Relaxed surfaces of CaLa2Fe3Ru3Si6 (I-4m2)

Miller indices refer to the conventional cell with roughly a = 4.0 Å, c = 30.9 Å. A slab's termination, or an adsorbate's site, needn't be the most stable one. Unless it was free, the lattice is the bulk crystal's, which may come from another functional.

A (001) slab (4 Ca, 12 Fe, 8 La, 12 Ru and 24 Si atoms), relaxed in r2SCAN:
60
Lattice="8.133 0 0 0 8.0813 0 0 0 31.2051" pbc="T T F"
Ca 8.132 4.033 8.154
Ca 4.065 8.074 8.154
Si 2.044 2.019 9.23
Si 6.086 2.019 9.23
Si 2.02 6.059 9.23
Si 6.111 6.059 9.23
Fe 0 1.97 10.407
Fe 4.065 2.054 10.417
Ru 2.085 4.036 10.398
Ru 6.047 4.036 10.397
Fe 4.067 6.011 10.407
Fe 8.132 6.095 10.417
Ru 1.98 8.076 10.397
Ru 6.152 8.077 10.398
Si -0.001 4.032 11.54
Si 4.066 8.072 11.54
Si 4.066 4.02 11.695
Si 0 8.06 11.695
La 2.032 2 12.955
La 6.101 2.001 12.952
La 2.034 6.041 12.952
La 6.099 6.041 12.955
Si 4.065 4.029 14.346
Si 8.131 8.07 14.346
Si 0.002 4.027 14.361
Si 4.069 8.068 14.361
Ru 0.001 2.003 15.612
Ru 4.066 2.011 15.61
Fe 2.033 4.031 15.599
Fe 6.101 4.027 15.596
Ru 4.068 6.044 15.612
Ru 0 6.052 15.61
Fe 2.034 8.068 15.596
Fe 6.1 8.072 15.599
Si 2.034 1.998 16.856
Si 6.1 1.997 16.85
Si 2.033 6.038 16.85
Si 6.101 6.038 16.856
La 0 4.012 18.269
La 4.067 4.011 18.272
La 0 8.052 18.272
La 4.067 8.052 18.269
Si 2.034 1.989 19.555
Si 6.1 6.03 19.555
Si 6.1 1.988 19.681
Si 2.033 6.028 19.681
Ru 2.034 0.008 20.828
Fe 0.042 1.99 20.795
Fe 4.025 1.99 20.795
Ru 2.033 3.967 20.828
Ru 6.1 4.048 20.828
Fe 4.109 6.031 20.795
Fe 8.091 6.03 20.795
Ru 6.099 8.008 20.828
Si 0 4.008 21.989
Si 4.067 4.007 21.987
Si 0 8.048 21.987
Si 4.067 8.048 21.989
Ca 6.1 1.986 23.066
Ca 2.034 6.027 23.066

A (001) slab (2 Ca, 6 Fe, 4 La, 6 Ru and 12 Si atoms), relaxed in r2SCAN with the first 10 atoms held:
30
Lattice="4.0665 0 0 0 8.0813 0 0 0 29.9354" pbc="T T F"
Si 2.033 1.969 13.075
Si 2.033 6.01 13.075
Fe 0 1.966 14.33
Ru 2.033 3.987 14.341
Fe 0 6.006 14.33
Ru 2.033 8.028 14.341
Si 0 3.974 15.596
Si 0 8.014 15.596
La 2.033 1.95 16.989
La 2.033 5.991 16.989
Si 0 4.002 8.02
Si 0 8.043 8.02
Ru 0 1.982 9.126
Fe 2.033 4.008 9.106
Ru 0 6.022 9.126
Fe 2.033 8.049 9.106
Si 2.033 1.975 10.335
Si 2.033 6.015 10.335
La 0 3.982 11.7
La 0 8.023 11.7
Si 0 3.97 18.343
Si 0 8.011 18.343
Ru 0 1.949 19.591
Fe 2.033 3.971 19.556
Ru 0 5.99 19.591
Fe 2.033 8.011 19.556
Si 2.033 1.942 20.847
Si 2.033 5.983 20.847
Ca 0 3.966 21.933
Ca 0 8.007 21.933
